Relaxed surfaces of SrVTeO6 (P-31c)

Miller indices refer to the conventional cell with roughly a = 5.2 Å, c = 10.8 Å. A slab's termination, or an adsorbate's site, needn't be the most stable one. Unless it was free, the lattice is the bulk crystal's, which may come from another functional.

A (0001) slab with OH added as an adsorbate (1 H, 25 O, 4 Sr, 4 Te and 4 V atoms, net moment 1 μB), relaxed in r2SCAN with the first 25 atoms held:
38
Lattice="5.1597 0 0 0 8.9541 0 0 0 26.0994" pbc="T T F"
Sr 2.615 4.489 6.949
O 4.104 1.915 7.975
O 1.55 2.728 8.006
O 4.688 4.512 7.969
O 1.538 6.23 8.003
O 4.089 7.143 8.013
O 2.033 8.951 8.011
V 2.609 7.546 9.049
Te 2.58 1.49 9.094
V 5.153 2.954 9.113
Te 0.007 5.995 9.143
O 3.203 0.009 10.184
O 0.973 1.714 10.169
O 3.538 2.754 10.203
O 0.61 4.466 10.162
O 3.603 6.155 10.207
O 1.029 7.251 10.174
Sr 2.593 4.491 11.801
Sr 0.007 8.94 11.799
O 1.989 0.011 13.438
O 4.221 1.723 13.396
O 1.626 2.764 13.43
O 4.556 4.468 13.415
O 1.571 6.18 13.426
O 4.156 7.277 13.393
Te 2.586 7.461 14.449
Te 0.04 2.974 14.483
V 2.646 1.504 14.565
V 5.151 5.908 14.579
O 3.246 0.023 15.499
O 3.658 6.255 15.548
O 1.03 1.689 15.555
O 3.616 2.629 15.585
O 0.577 4.499 15.561
O 1.021 7.26 15.554
Sr 0.074 8.922 17.203
O 2.285 8.904 18.206
H 2.353 8.808 19.161

A (0001) slab (24 O, 4 Sr, 4 Te and 4 V atoms), relaxed in r2SCAN with the first 25 atoms held:
36
Lattice="5.1597 0 0 0 8.9541 0 0 0 26.0994" pbc="T T F"
Sr 2.615 4.489 6.949
O 4.104 1.915 7.975
O 1.55 2.728 8.006
O 4.688 4.512 7.969
O 1.538 6.23 8.003
O 4.089 7.143 8.013
O 2.033 8.951 8.011
V 2.609 7.546 9.049
Te 2.58 1.49 9.094
V 5.153 2.954 9.113
Te 0.007 5.995 9.143
O 3.203 0.009 10.184
O 0.973 1.714 10.169
O 3.538 2.754 10.203
O 0.61 4.466 10.162
O 3.603 6.155 10.207
O 1.029 7.251 10.174
Sr 2.593 4.491 11.801
Sr 0.007 8.94 11.799
O 1.989 0.011 13.438
O 4.221 1.723 13.396
O 1.626 2.764 13.43
O 4.556 4.468 13.415
O 1.571 6.18 13.426
O 4.156 7.277 13.393
V 2.6 1.524 14.49
Te 0.016 2.984 14.503
Te 2.594 7.437 14.456
V 5.152 5.883 14.551
O 1.039 1.74 15.593
O 3.642 2.572 15.616
O 0.562 4.474 15.591
O 3.673 6.289 15.586
O 1.066 7.193 15.597
O 3.068 8.917 15.633
Sr 5.148 8.925 16.65
